Relaxed point defects in ZrTi3O8 (C222)

Each is one defect in a periodic cell, named by the atoms that it adds and removes. Nearby atoms may have rearranged, and its site needn't be the most stable one. Unless it was free, the lattice is the bulk crystal's, which may come from another functional.

One Zr vacancy (O48Ti18Zr5, charge -4), loosely relaxed in r2SCAN:
71
Lattice="0 -9.9126 0 0 0 10.8484 -8.1219 -4.9563 5.4242" pbc="T T T"
O -0.001 -7.519 0.002
Ti -1.292 -7.569 1.281
O -1.406 -9.408 1.413
O -1.333 -5.421 1.447
Ti -2.658 -9.866 2.652
O -2.732 -7.834 2.739
O -0.011 -7.032 2.723
Ti -0.002 -4.957 2.667
O -2.695 -2.082 2.704
O -1.39 -10.401 4.013
O -4.024 -9.413 4.027
Ti -4.048 -7.45 4.026
O -4.086 -5.438 4.005
O -1.301 -4.453 4.03
Ti -1.346 -2.478 4.003
O -5.408 -12.036 5.413
Zr -5.438 -9.911 5.423
O -5.406 -7.79 5.44
O 0.001 -7.807 5.426
O -8.121 -7.35 5.423
O -2.713 -7.068 5.439
Zr -2.704 -4.958 5.424
O -2.706 -2.845 5.418
O -0.001 -2.107 5.425
Zr 0 -0.002 5.424
Ti -6.84 -7.304 6.702
Ti -4.047 -12.37 6.822
O -4.018 -10.411 6.812
O -1.4 -9.423 6.824
Ti -1.343 -7.434 6.843
O -6.722 -5.464 6.846
O -1.296 -5.459 6.813
O -4.092 -4.472 6.837
O -6.793 -9.451 6.868
O -5.431 -12.786 8.123
O -8.112 -7.84 8.147
Ti -5.464 -5.002 8.077
O -0.007 -2.883 8.128
O -2.736 -2.078 8.122
Ti -2.659 -9.958 8.196
O -2.683 -7.832 8.158
O -5.388 -7.036 8.156
Ti 0.001 -4.956 8.18
Ti -6.779 -12.39 9.425
O -1.396 -10.414 9.424
O -4.04 -9.429 9.425
Ti -4.076 -7.417 9.446
O -6.729 -4.466 9.44
O -1.333 -4.492 9.402
O -6.822 -10.415 9.454
O -4.102 -5.454 9.454
Ti -1.287 -2.343 9.564
O -5.417 -12.025 10.842
Zr -5.418 -9.916 10.85
Zr -2.686 -4.957 10.847
O -2.714 -2.834 10.836
O -5.411 -7.803 10.862
O -2.715 -7.079 10.864
O -6.827 -9.409 12.237
O -4.103 -4.459 12.239
Ti -4.076 -2.499 12.244
O -4.03 -10.398 12.26
Ti -6.775 -7.434 12.265
O -6.726 -5.444 12.252
O -5.389 -12.793 13.542
O -8.115 -11.988 13.554
O -5.437 -7.038 13.578
Ti -5.464 -4.911 13.62
O -6.788 -10.377 14.824
O -6.72 -4.452 14.856
Ti -6.834 -12.526 14.992

One Zr vacancy (O48Ti18Zr5, charge -3, atomic moments summing to 0.8 μB), loosely relaxed in r2SCAN:
71
Lattice="0 -9.9126 0 0 0 10.8484 -8.1219 -4.9563 5.4242" pbc="T T T"
O 0.001 -7.492 0.002
O -0.004 -2.423 0.003
Ti -1.301 -7.574 1.298
O -1.405 -9.409 1.417
O -1.339 -5.419 1.454
Ti -2.661 -9.869 2.657
O -2.73 -7.827 2.732
O -0.001 -7.047 2.709
Ti -0.001 -4.957 2.666
O -0.003 -2.865 2.706
O -2.693 -2.088 2.7
O -1.394 -10.401 4.014
O -4.024 -9.407 4.035
Ti -4.044 -7.448 4.022
O -4.08 -5.439 3.998
O -1.292 -4.444 4.034
Ti -1.354 -2.473 4.012
O -5.435 -12.053 5.421
Zr -5.443 -9.915 5.424
O -5.434 -7.775 5.43
O -2.725 -7.072 5.443
Zr -2.703 -4.957 5.424
O -2.72 -2.838 5.413
O -0.002 -2.114 5.429
Zr -0.001 -0.001 5.424
Ti -6.824 -7.294 6.727
Ti -4.048 -12.373 6.823
O -4.016 -10.417 6.805
O -1.403 -9.423 6.822
Ti -1.351 -7.439 6.835
O -6.721 -5.459 6.846
O -1.287 -5.467 6.81
O -4.086 -4.471 6.845
O -6.785 -9.449 6.877
O -5.432 -12.781 8.121
O -0.004 -7.047 8.144
Ti -5.461 -4.999 8.08
O -2.737 -2.087 8.125
Ti -2.662 -9.953 8.191
O -2.683 -7.828 8.158
O -5.39 -7.043 8.156
Ti -6.773 -12.392 9.432
O -1.398 -10.412 9.421
O -4.044 -9.43 9.419
Ti -4.076 -7.422 9.444
O -6.727 -4.465 9.441
O -1.339 -4.491 9.393
O -6.83 -10.421 9.457
O -4.102 -5.462 9.46
Ti -1.299 -2.335 9.54
O -5.402 -12.034 10.837
Zr -5.419 -9.918 10.849
Zr -2.678 -4.962 10.848
O -2.685 -2.817 10.847
O -8.119 -12.757 10.851
O -5.397 -7.799 10.868
O -2.692 -7.095 10.856
O -6.834 -9.403 12.234
O -6.722 -5.445 12.249
O -4.103 -4.452 12.232
Ti -4.079 -2.497 12.247
O -4.033 -10.398 12.266
Ti -6.767 -7.432 12.257
O -5.391 -12.785 13.546
Ti -8.121 -9.914 13.607
O -8.116 -7.823 13.572
O -5.437 -7.043 13.581
Ti -5.461 -4.914 13.616
O -6.782 -10.378 14.817
O -6.72 -4.456 14.853
Ti -6.827 -12.534 14.972

One Ti vacancy (O48Ti17Zr6, charge -4), loosely relaxed in r2SCAN:
71
Lattice="0 -9.9126 0 0 0 10.8484 -8.1219 -4.9563 5.4242" pbc="T T T"
O -1.413 -9.443 1.398
Ti -1.382 -7.432 1.373
O -1.401 -5.465 1.431
Ti -2.725 -9.911 2.712
O -2.702 -7.863 2.74
O -0.038 -6.997 2.734
Ti -0.03 -4.959 2.71
O -0.034 -2.912 2.692
O -2.71 -2.047 2.691
O -1.4 -10.377 4.012
O -4.051 -9.415 3.997
O -4.107 -5.436 4.021
O -1.393 -4.441 4.001
Ti -1.378 -2.477 4.049
Ti -4.076 -7.432 4.076
O -5.388 -12.018 5.38
O -5.44 -7.809 5.379
O -2.656 -2.773 5.388
O -8.071 -12.772 5.462
Zr -5.415 -9.915 5.484
O -0.051 -7.731 5.462
O -2.757 -7.049 5.459
Zr -8.06 -5.011 5.494
Zr -2.771 -4.896 5.495
O -3.914 -10.294 6.763
O -6.919 -9.53 6.76
O -1.317 -9.401 6.847
Ti -1.328 -7.437 6.799
O -6.744 -5.597 6.839
O -1.302 -5.424 6.827
O -4.081 -4.314 6.844
Ti -6.728 -7.395 6.905
Ti -4.099 -2.518 6.906
O -5.416 -12.211 8.134
Ti -2.68 -9.91 8.138
O -5.414 -7.616 8.135
O 0 -2.905 8.116
O -2.673 -2.041 8.12
O -2.671 -7.871 8.16
O -0.006 -7.002 8.166
Ti -6.725 -12.429 9.366
O -1.307 -10.421 9.417
Ti -4.107 -7.399 9.367
O -4.086 -5.601 9.433
O -1.302 -4.486 9.444
O -6.753 -4.314 9.426
O -6.915 -10.294 9.508
O -3.915 -9.531 9.513
Ti -1.327 -2.473 9.475
Zr -8.062 -14.811 10.779
Zr -5.417 -9.915 10.788
O -8.078 -7.049 10.82
Zr -2.769 -5.012 10.777
O -2.752 -2.859 10.821
O -0.052 -2.178 10.818
O -5.442 -12.018 10.894
O -5.389 -7.808 10.896
O -2.654 -7.136 10.882
Ti -4.076 -12.391 12.195
Ti -6.756 -7.431 12.196
O -6.716 -5.435 12.243
O -4.113 -4.473 12.243
O -4.052 -10.407 12.277
O -6.786 -9.414 12.27
O -5.414 -12.826 13.564
Ti -8.107 -9.91 13.56
O -5.418 -6.998 13.563
Ti -5.415 -4.953 13.56
O -6.775 -10.406 14.839
Ti -6.753 -12.389 14.928
O -6.724 -4.472 14.869

One Ti vacancy (O48Ti17Zr6, charge -3, atomic moments summing to 0.8 μB), loosely relaxed in r2SCAN:
71
Lattice="0 -9.9126 0 0 0 10.8484 -8.1219 -4.9563 5.4242" pbc="T T T"
O -1.413 -9.44 1.395
Ti -1.385 -7.433 1.369
O -1.393 -5.468 1.425
Ti -2.721 -9.911 2.712
O -2.695 -7.855 2.742
O -0.021 -7.007 2.722
Ti -0.026 -4.962 2.711
O -0.019 -2.904 2.705
O -2.703 -2.053 2.689
O -1.4 -10.383 4.011
O -4.049 -9.413 3.995
O -4.108 -5.437 4.02
O -1.39 -4.44 3.994
Ti -1.381 -2.477 4.048
Ti -4.073 -7.431 4.076
O -5.397 -12.026 5.391
O -5.438 -7.803 5.391
O -2.658 -2.773 5.397
O -8.077 -12.772 5.459
Zr -5.413 -9.914 5.48
O -0.042 -7.732 5.457
O -2.757 -7.055 5.462
Zr -8.068 -5.013 5.491
Zr -2.76 -4.906 5.487
O -3.922 -10.291 6.77
O -6.911 -9.525 6.768
O -1.326 -9.399 6.841
Ti -1.326 -7.435 6.793
O -6.73 -5.592 6.831
O -1.3 -5.426 6.826
O -4.084 -4.308 6.841
Ti -6.743 -7.384 6.886
Ti -4.085 -2.515 6.885
O -5.41 -12.207 8.144
Ti -2.685 -9.904 8.137
O -5.427 -7.61 8.147
O -0.004 -2.899 8.116
O -2.687 -2.048 8.131
O -2.675 -7.863 8.162
O -0.011 -7.008 8.163
Ti -6.739 -12.431 9.386
O -1.314 -10.424 9.415
Ti -4.096 -7.395 9.383
O -4.078 -5.598 9.416
O -1.301 -4.484 9.446
O -6.748 -4.317 9.42
O -6.91 -10.3 9.506
O -3.926 -9.524 9.506
Ti -1.321 -2.477 9.475
Zr -8.067 -14.819 10.783
Zr -5.418 -9.91 10.799
O -8.082 -7.052 10.822
Zr -2.765 -5.01 10.783
O -2.754 -2.857 10.817
O -0.058 -2.186 10.831
O -5.433 -12.026 10.884
O -5.394 -7.798 10.887
O -2.668 -7.139 10.881
Ti -4.075 -12.393 12.204
Ti -6.757 -7.429 12.203
O -6.716 -5.437 12.244
O -4.114 -4.471 12.242
O -4.05 -10.409 12.276
O -6.787 -9.411 12.273
O -5.413 -12.819 13.565
Ti -8.11 -9.914 13.561
O -5.417 -7.005 13.565
Ti -5.414 -4.953 13.561
O -6.775 -10.409 14.84
Ti -6.759 -12.391 14.922
O -6.728 -4.471 14.866

One interstitial O atom (O49Ti18Zr6, charge -2), loosely relaxed in r2SCAN:
73
Lattice="0 -9.9126 0 0 0 10.8484 -8.1219 -4.9563 5.4242" pbc="T T T"
O -0.033 -2.106 0.077
Ti -1.455 -7.471 1.281
O -1.352 -9.467 1.401
O -1.491 -5.511 1.461
Ti -0.046 -5.003 2.625
Ti -2.702 -9.902 2.732
O -2.694 -7.918 2.701
O -0.023 -2.952 2.701
O -2.674 -2.099 2.703
O -1.371 -10.42 4.01
Ti -4.118 -7.444 4.023
O -4.073 -5.449 3.963
O -1.313 -4.49 4.015
Ti -1.358 -2.506 4.024
O -3.994 -9.432 4.071
O -5.548 -7.735 5.169
O -8.068 -12.751 5.426
O -0.012 -7.738 5.418
Zr -8.049 -4.96 5.42
Zr -2.688 -4.995 5.419
O -2.661 -2.863 5.419
O -5.385 -11.955 5.492
O -2.746 -7.087 5.462
Zr -5.344 -9.787 5.63
O -7.123 -9.502 6.594
O -3.777 -10.464 6.745
O -6.525 -5.448 6.679
O -4.085 -4.432 6.798
Ti -3.959 -2.477 6.849
O -1.295 -9.387 6.865
Ti -1.347 -7.404 6.863
O -1.299 -5.439 6.862
Ti -6.682 -7.434 6.993
O -5.104 -8.381 7.487
O -8.12 -11.967 8.118
Ti -5.427 -4.829 8.133
O -5.364 -12.734 8.157
Ti -2.61 -9.93 8.169
O -2.641 -7.858 8.168
O -2.654 -2.105 8.188
O -6.016 -6.615 8.641
Ti -4.383 -7.549 9.096
O -3.985 -5.557 9.188
Ti -6.84 -12.309 9.441
O -1.265 -10.444 9.396
O -6.766 -10.343 9.37
O -6.755 -4.326 9.433
O -3.912 -9.507 9.474
O -1.225 -4.511 9.496
Ti -1.245 -2.529 9.551
Zr -8.104 -14.85 10.832
Zr -5.362 -9.94 10.837
O -5.403 -7.854 10.777
O -2.703 -7.151 10.829
Zr -2.753 -5.069 10.758
O -2.696 -2.909 10.835
O -5.408 -12.024 10.876
O -8.112 -7.069 10.851
O -4.176 -4.487 12.126
O -6.789 -9.435 12.225
Ti -6.753 -7.457 12.184
O -6.73 -5.456 12.232
Ti -4.037 -2.506 12.2
O -3.999 -10.422 12.282
O -5.334 -7.004 13.421
Ti -5.4 -4.957 13.528
O -5.322 -12.814 13.595
O -8.054 -11.943 13.581
Ti -8.027 -9.942 13.606
O -8.042 -7.869 13.593
O -6.661 -10.376 14.845
O -6.694 -4.438 14.821
Ti -6.658 -12.329 14.954

One interstitial Zr atom (O48Ti18Zr7, charge +4), loosely relaxed in r2SCAN:
73
Lattice="0 -9.9126 0 0 0 10.8484 -8.1219 -4.9563 5.4242" pbc="T T T"
O -1.377 -9.429 1.448
Ti -1.263 -7.451 1.431
O -1.263 -5.464 1.405
Ti -2.734 -9.933 2.707
O -2.697 -7.853 2.716
Ti -0.003 -4.988 2.746
O -2.736 -2.061 2.718
O -0.019 -7.025 2.779
Ti -4.116 -7.448 3.813
O -4.099 -9.43 3.977
O -4.105 -5.495 3.96
O -1.352 -4.457 3.983
Ti -1.422 -2.466 4.045
O -1.473 -10.406 4.062
Zr -5.592 -10.041 5.272
O -5.449 -12.084 5.421
O -8.082 -7.148 5.449
Zr -2.736 -4.969 5.367
O -2.758 -2.858 5.421
O -0.071 -2.098 5.448
O -8.101 -12.792 5.461
Zr -0.114 -9.876 5.467
O -5.368 -7.861 5.462
O -0.007 -7.784 5.46
O -2.815 -7.125 5.497
Zr -8.086 -4.98 5.508
O -1.186 -5.388 6.706
Ti -4.123 -2.564 6.746
O -4.08 -10.325 6.78
O -6.825 -9.437 6.816
O -4.129 -4.484 6.821
O -1.687 -9.283 6.9
Zr -3.891 -8.173 6.868
Ti -6.899 -7.486 6.887
Ti -1.153 -7.277 6.884
O -6.744 -5.518 6.939
O -5.269 -7.179 8.017
O -5.448 -12.852 8.147
O -2.735 -2.206 8.138
Ti -2.605 -10.306 8.24
O -8.105 -7.839 8.212
O -2.672 -7.221 8.158
Ti -5.465 -4.883 8.2
O -3.885 -9.302 9.221
O -6.747 -10.419 9.399
O -1.314 -4.501 9.413
Ti -6.754 -12.401 9.518
O -1.288 -10.511 9.462
O -6.814 -4.473 9.481
O -4.215 -5.404 9.552
Ti -1.28 -2.598 9.56
Ti -3.974 -7.287 9.656
O -5.395 -12.022 10.832
Zr -5.342 -9.884 10.762
O -5.422 -7.776 10.778
O -2.697 -7.065 10.93
Zr -2.67 -4.932 10.906
O -2.658 -2.84 10.871
Ti -6.815 -7.422 12.123
Ti -4.082 -12.385 12.233
O -3.974 -10.402 12.176
O -6.746 -9.399 12.173
O -6.821 -5.43 12.281
O -4.11 -4.453 12.251
Ti -8.081 -9.79 13.476
O -8.087 -7.872 13.549
O -5.439 -7.033 13.468
Ti -5.43 -4.96 13.51
O -5.419 -12.826 13.555
O -8.081 -12.099 13.587
O -6.87 -10.467 14.74
Ti -6.767 -12.527 14.872
O -6.705 -4.518 14.898

O in place of one Zr atom (O49Ti18Zr5, charge +2), loosely relaxed in r2SCAN:
72
Lattice="0 -9.9126 0 0 0 10.8484 -8.1219 -4.9563 5.4242" pbc="T T T"
O -1.202 -5.484 1.292
Ti -1.425 -7.427 1.391
O -1.121 -9.366 1.675
O -2.691 -7.967 2.625
O -0.047 -2.751 2.68
O -2.746 -2.093 2.732
Ti -2.792 -10.027 2.786
O -0.059 -6.957 2.784
Ti -0.003 -5.009 2.751
O -4.037 -5.505 3.945
O -4.096 -9.477 3.97
O -1.346 -4.462 3.953
O -1.482 -10.445 4.115
Ti -4.062 -7.453 4.074
Ti -1.385 -2.485 4.084
O -5.42 -12.079 5.389
Zr -5.478 -9.967 5.425
Zr -0.011 -9.91 5.432
O -5.435 -7.777 5.367
O -2.706 -7.129 5.384
Zr -2.712 -4.998 5.429
O -2.692 -2.872 5.442
O -0.012 -2.18 5.434
O -7.914 -13.144 5.757
O -8.058 -14.581 6.038
O -6.975 -5.194 6.613
Ti -4.078 -12.384 6.798
O -4.038 -10.439 6.785
Ti -6.877 -7.488 6.759
Ti -1.334 -7.465 6.841
O -1.251 -5.509 6.764
O -4.171 -4.481 6.777
O -6.748 -9.384 6.935
O -1.379 -9.43 6.868
O -5.518 -6.795 8.012
O -2.788 -7.788 8.072
O -2.697 -2.091 8.091
O -5.4 -12.747 8.163
Ti -2.713 -9.91 8.156
O -0.066 -7.083 8.236
Ti -0.001 -5.037 8.184
Ti -5.364 -4.871 8.208
O -4.13 -9.348 9.344
O -6.84 -4.435 9.333
O -1.362 -4.415 9.274
Ti -4.091 -7.401 9.386
Ti -6.8 -12.374 9.486
O -6.836 -10.384 9.498
O -1.517 -10.345 9.48
O -4.124 -5.377 9.461
Ti -1.317 -2.253 9.457
O -5.396 -12.023 10.833
O -5.42 -7.758 10.801
O -2.653 -7.077 10.764
Zr -2.607 -4.921 10.782
O -2.645 -2.776 10.835
O -8.079 -12.77 10.896
Zr -5.402 -9.883 10.871
O -6.629 -5.46 12.132
Ti -4.031 -2.502 12.148
O -3.901 -10.398 12.155
Ti -6.734 -7.429 12.221
O -4.015 -4.43 12.214
O -6.771 -9.397 12.338
O -5.401 -12.759 13.509
O -5.39 -7.062 13.534
Ti -5.402 -4.987 13.528
O -8.073 -7.639 13.589
O -6.686 -4.531 14.739
Ti -6.679 -12.604 14.811
O -6.927 -10.479 14.965
O -8.112 -7.383 16.252

O in place of one Zr atom (O49Ti18Zr5, charge -2), loosely relaxed in r2SCAN:
72
Lattice="0 -9.9126 0 0 0 10.8484 -8.1219 -4.9563 5.4242" pbc="T T T"
O -1.571 -9.34 1.051
Ti -1.242 -7.381 1.269
O -1.355 -5.408 1.448
Ti -2.75 -9.925 2.712
O -2.635 -7.983 2.695
O -0.007 -7.015 2.733
O -2.699 -2.083 2.707
O -1.338 -10.385 3.933
O -4.001 -9.479 4.018
Ti -4.012 -7.46 4.026
O -4.068 -5.48 3.993
O -1.301 -4.44 4.02
Ti -1.311 -2.479 3.997
O -5.36 -12.027 5.434
Zr -5.476 -9.919 5.419
O -5.362 -7.806 5.403
O -2.681 -7.089 5.405
Zr -2.695 -4.963 5.418
O -2.675 -2.834 5.448
O -8.071 -12.385 5.464
Ti -6.804 -7.289 6.714
O -3.993 -10.355 6.81
Ti -1.303 -7.439 6.84
O -6.747 -5.459 6.833
O -1.295 -5.477 6.813
O -4.076 -4.443 6.835
Ti -4.004 -2.46 6.819
O -6.784 -9.452 6.868
O -1.338 -9.451 6.905
O -5.392 -12.762 8.136
Ti -8.101 -9.9 8.115
Ti -2.752 -9.892 8.121
O -8.096 -7.832 8.127
O -2.684 -7.842 8.147
O -5.378 -7.023 8.109
Ti -5.471 -4.985 8.061
O -0.007 -2.903 8.118
O -2.656 -1.945 8.153
Ti -6.746 -12.398 9.435
O -4.09 -9.394 9.387
Ti -4.08 -7.399 9.445
O -4.136 -5.437 9.432
O -6.727 -4.459 9.427
O -1.342 -4.517 9.408
O -6.827 -10.413 9.459
Ti -1.254 -2.548 9.57
O -1.636 -10.497 9.797
O -5.422 -12.036 10.843
Zr -5.418 -9.919 10.844
O -0.798 -9.853 10.769
O -5.42 -7.795 10.849
O -8.12 -7.062 10.833
O -2.728 -7.051 10.835
Zr -8.114 -4.963 10.843
Zr -2.759 -4.968 10.846
O -8.118 -12.774 10.862
O -2.731 -2.883 10.855
O -6.832 -9.42 12.221
Ti -4.078 -2.521 12.239
O -4.055 -10.429 12.271
Ti -6.751 -7.437 12.254
O -6.725 -5.462 12.262
O -4.135 -4.482 12.254
O -5.385 -12.808 13.568
O -8.103 -11.995 13.567
Ti -8.097 -9.938 13.573
O -5.392 -7.074 13.554
Ti -5.47 -4.931 13.624
O -6.761 -10.376 14.799
O -6.729 -4.451 14.865
Ti -6.788 -12.527 14.981
O -8.09 -7.402 16.23

O in place of one Zr atom (O49Ti18Zr5, charge -4), loosely relaxed in r2SCAN:
72
Lattice="0 -9.9126 0 0 0 10.8484 -8.1219 -4.9563 5.4242" pbc="T T T"
O -1.52 -9.383 1.308
Ti -1.335 -7.555 1.255
O -1.354 -5.409 1.417
Ti -2.684 -9.861 2.621
O -2.737 -7.822 2.734
O -0.04 -7.046 2.706
Ti -0.029 -4.948 2.653
O -0.016 -2.928 2.722
O -2.704 -2.065 2.673
O -1.355 -10.383 3.937
O -4.022 -9.431 4.005
Ti -4.072 -7.452 4.021
O -4.152 -5.428 4.032
O -1.331 -4.459 4.008
Ti -1.37 -2.465 3.977
O -5.422 -12.061 5.389
Zr -5.437 -9.934 5.393
Zr -0.014 -9.907 5.408
O -5.4 -7.843 5.4
O -0.034 -7.79 5.397
O -2.74 -7.053 5.427
Zr -2.722 -4.948 5.414
O -2.728 -2.824 5.381
O -0.028 -2.098 5.41
O -6.219 -5.455 6.286
Ti -6.857 -7.348 6.683
Ti -4.061 -12.381 6.804
O -4.044 -10.41 6.808
O -6.815 -9.406 6.824
O -1.424 -9.416 6.801
Ti -1.368 -7.425 6.828
O -1.285 -5.454 6.777
O -3.964 -4.434 6.936
O -7.255 -5.44 7.302
O -5.495 -12.826 8.054
O -2.712 -7.818 8.132
O -5.42 -7.018 8.134
O -0.022 -7.025 8.112
Ti -5.462 -4.991 8.082
O -0.024 -2.871 8.118
O -2.756 -2.059 8.117
Ti -2.678 -9.947 8.172
Ti -0.017 -4.949 8.159
Ti -6.817 -12.393 9.413
O -6.834 -10.408 9.412
O -1.415 -10.403 9.405
O -4.059 -9.41 9.406
Ti -4.113 -7.411 9.427
O -4.136 -5.433 9.426
O -1.35 -4.483 9.382
Ti -1.313 -2.324 9.544
O -6.653 -4.427 9.554
O -5.424 -12.012 10.812
Zr -5.445 -9.909 10.824
O -5.436 -7.791 10.833
O -0.017 -7.519 10.841
O -2.75 -7.055 10.835
Zr -2.706 -4.943 10.826
O -2.719 -2.821 10.816
O -0.004 -2.35 10.838
Ti -4.108 -12.4 12.223
O -6.845 -9.397 12.216
O -6.75 -5.449 12.238
O -4.124 -4.452 12.217
O -4.076 -10.395 12.25
Ti -6.799 -7.423 12.255
O -5.395 -12.781 13.528
O -5.443 -7.033 13.552
Ti -5.487 -4.902 13.595
O -6.802 -10.382 14.8
O -6.802 -4.43 14.754
Ti -6.87 -12.516 14.97

O in place of one Zr atom (O49Ti18Zr5, charge +1, atomic moments summing to 0.8 μB), loosely relaxed in r2SCAN:
72
Lattice="0 -9.9126 0 0 0 10.8484 -8.1219 -4.9563 5.4242" pbc="T T T"
O -1.194 -5.48 1.297
Ti -1.42 -7.429 1.409
O -1.123 -9.363 1.691
O -2.68 -7.959 2.639
O -0.065 -2.787 2.643
O -2.757 -2.065 2.741
Ti -2.79 -10.036 2.779
O -0.059 -6.952 2.794
Ti -0.007 -5.001 2.758
O -4.107 -9.468 3.95
O -4.051 -5.493 3.968
O -1.335 -4.457 3.97
O -1.485 -10.436 4.122
Ti -4.092 -7.443 4.077
Ti -1.377 -2.476 4.107
O -5.426 -12.075 5.367
Zr -5.477 -9.971 5.404
Zr -0.009 -9.915 5.436
O -5.47 -7.801 5.36
O -2.718 -7.125 5.385
Zr -2.71 -4.999 5.431
O -2.708 -2.883 5.423
O -0.011 -2.146 5.425
O -7.91 -13.143 5.763
O -8.052 -14.582 6.047
O -6.967 -5.197 6.63
Ti -4.094 -12.374 6.774
O -4.032 -10.431 6.76
Ti -6.828 -7.516 6.831
Ti -1.344 -7.452 6.845
O -1.246 -5.496 6.756
O -4.154 -4.477 6.796
O -1.388 -9.416 6.861
O -6.716 -9.402 6.96
O -5.509 -6.788 8.028
O -5.418 -12.753 8.148
O -2.786 -7.772 8.085
O -2.732 -2.065 8.071
Ti -2.714 -9.923 8.154
O -0.062 -7.08 8.222
Ti -0.007 -5.014 8.175
Ti -5.364 -4.848 8.216
O -4.128 -9.353 9.335
O -6.839 -4.43 9.345
O -1.408 -4.443 9.251
Ti -4.079 -7.406 9.422
Ti -1.353 -2.293 9.378
Ti -6.797 -12.37 9.497
O -6.835 -10.381 9.495
O -1.501 -10.381 9.451
O -4.146 -5.38 9.485
O -5.383 -12.016 10.825
O -5.418 -7.772 10.802
O -2.651 -7.077 10.784
Zr -2.612 -4.918 10.795
O -2.609 -2.802 10.845
O -8.082 -12.761 10.899
Zr -5.402 -9.884 10.861
O -3.89 -10.386 12.135
O -6.643 -5.459 12.15
Ti -3.998 -2.495 12.133
Ti -6.744 -7.428 12.246
O -4.013 -4.425 12.223
O -6.769 -9.404 12.322
O -5.397 -12.75 13.491
O -5.354 -7.031 13.503
Ti -5.396 -4.984 13.524
O -8.053 -7.727 13.622
O -6.682 -4.521 14.736
Ti -6.673 -12.602 14.787
O -6.945 -10.473 14.961
O -8.11 -7.393 16.253

O in place of one Zr atom (O49Ti18Zr5, charge -1, atomic moments summing to 0.9 μB), loosely relaxed in r2SCAN:
72
Lattice="0 -9.9126 0 0 0 10.8484 -8.1219 -4.9563 5.4242" pbc="T T T"
O -1.472 -9.422 1.016
Ti -1.244 -7.312 1.299
O -1.341 -5.401 1.442
O -2.62 -8.032 2.661
O -0.005 -7.001 2.748
O -2.719 -2.093 2.735
Ti -2.803 -9.938 2.781
O -1.336 -10.383 3.93
O -4.022 -9.482 4.047
Ti -4.034 -7.448 4.04
O -4.075 -5.482 3.997
O -1.306 -4.439 4.02
Ti -1.312 -2.476 4.009
O -5.375 -12.032 5.449
Zr -5.528 -9.918 5.419
O -5.373 -7.802 5.394
O -2.679 -7.092 5.381
Zr -2.697 -4.962 5.421
O -8.083 -12.428 5.473
O -2.672 -2.834 5.469
Ti -6.817 -7.284 6.714
O -4.007 -10.349 6.773
Ti -1.31 -7.441 6.831
O -6.755 -5.453 6.838
O -1.297 -5.478 6.812
O -4.087 -4.441 6.83
Ti -4.035 -2.472 6.799
O -1.335 -9.45 6.902
O -6.796 -9.435 6.875
O -5.379 -12.76 8.149
Ti -8.088 -9.886 8.146
Ti -2.799 -9.894 8.052
O -8.106 -7.824 8.13
O -2.705 -7.832 8.118
O -5.39 -7.023 8.109
Ti -5.477 -4.982 8.064
O -0.002 -2.915 8.106
O -2.635 -1.893 8.185
O -4.061 -9.407 9.392
Ti -4.081 -7.404 9.429
O -4.127 -5.446 9.424
O -6.721 -4.453 9.429
O -1.335 -4.516 9.409
Ti -6.739 -12.396 9.453
O -6.808 -10.402 9.459
Ti -1.253 -2.6 9.548
O -1.56 -10.426 9.857
Zr -5.394 -9.917 10.845
O -0.778 -9.835 10.784
O -5.413 -7.798 10.837
O -8.12 -7.065 10.835
O -2.71 -7.064 10.846
Zr -8.109 -4.966 10.841
Zr -2.771 -4.973 10.844
O -2.716 -2.877 10.846
O -8.114 -12.772 10.861
O -5.421 -12.035 10.858
O -6.818 -9.427 12.218
Ti -6.744 -7.438 12.237
O -6.713 -5.466 12.249
O -4.03 -10.422 12.267
O -4.13 -4.476 12.255
Ti -4.077 -2.519 12.253
Ti -8.089 -9.941 13.545
O -5.385 -7.073 13.545
O -5.384 -12.809 13.58
O -8.114 -12.006 13.568
Ti -5.475 -4.939 13.62
O -6.777 -10.394 14.793
O -6.753 -4.462 14.842
Ti -6.809 -12.542 14.964
O -8.103 -7.365 16.225

O in place of one Zr atom (O49Ti18Zr5, charge -3, atomic moments summing to 0.9 μB), loosely relaxed in r2SCAN:
72
Lattice="0 -9.9126 0 0 0 10.8484 -8.1219 -4.9563 5.4242" pbc="T T T"
O -1.462 -9.399 1.333
Ti -1.317 -7.561 1.262
O -1.34 -5.428 1.426
Ti -2.67 -9.876 2.621
O -2.746 -7.837 2.697
O -0.038 -7.058 2.717
Ti -0.032 -4.967 2.679
O -0.004 -2.95 2.722
O -2.709 -2.072 2.682
O -1.337 -10.397 3.93
O -4.004 -9.435 4.004
Ti -4.062 -7.459 4.002
O -4.151 -5.44 4.028
O -1.335 -4.47 4.009
Ti -1.364 -2.473 3.988
O -5.416 -12.069 5.393
Zr -5.424 -9.947 5.366
Zr -0.019 -9.903 5.416
O -5.407 -7.853 5.399
O -0.027 -7.791 5.409
O -2.73 -7.056 5.406
Zr -2.725 -4.953 5.409
O -2.722 -2.826 5.388
O -0.036 -2.097 5.413
O -6.343 -5.405 6.263
Ti -6.877 -7.46 6.656
Ti -4.054 -12.366 6.785
O -4.048 -10.415 6.804
O -6.82 -9.435 6.807
O -1.431 -9.417 6.808
Ti -1.372 -7.426 6.824
O -1.29 -5.459 6.779
O -3.981 -4.436 6.928
O -7.291 -5.425 7.213
O -5.475 -12.809 8.078
O -2.746 -7.802 8.111
O -0.041 -7.036 8.127
O -5.455 -6.886 8.09
O -0.029 -2.865 8.124
O -2.749 -2.051 8.122
Ti -2.687 -9.941 8.17
Ti -0.022 -4.954 8.161
Ti -5.367 -4.92 8.179
Ti -6.815 -12.384 9.439
O -6.826 -10.412 9.416
O -1.429 -10.389 9.416
O -4.077 -9.389 9.391
Ti -4.106 -7.412 9.434
O -4.11 -5.398 9.446
O -1.346 -4.485 9.386
O -6.646 -4.435 9.544
Ti -1.34 -2.317 9.528
O -5.429 -12.005 10.822
Zr -5.442 -9.896 10.835
O -5.452 -7.777 10.801
O -0.012 -7.52 10.845
O -2.758 -7.058 10.809
O -2.722 -2.819 10.821
O -0.013 -2.351 10.842
Zr -2.667 -4.931 10.859
Ti -4.109 -12.403 12.234
O -4.052 -10.392 12.239
O -6.842 -9.394 12.224
O -4.112 -4.452 12.226
Ti -6.81 -7.426 12.262
O -6.756 -5.448 12.252
O -5.418 -12.789 13.523
O -5.439 -7.041 13.544
Ti -5.481 -4.91 13.595
O -6.799 -10.389 14.79
O -6.78 -4.447 14.794
Ti -6.872 -12.52 14.961
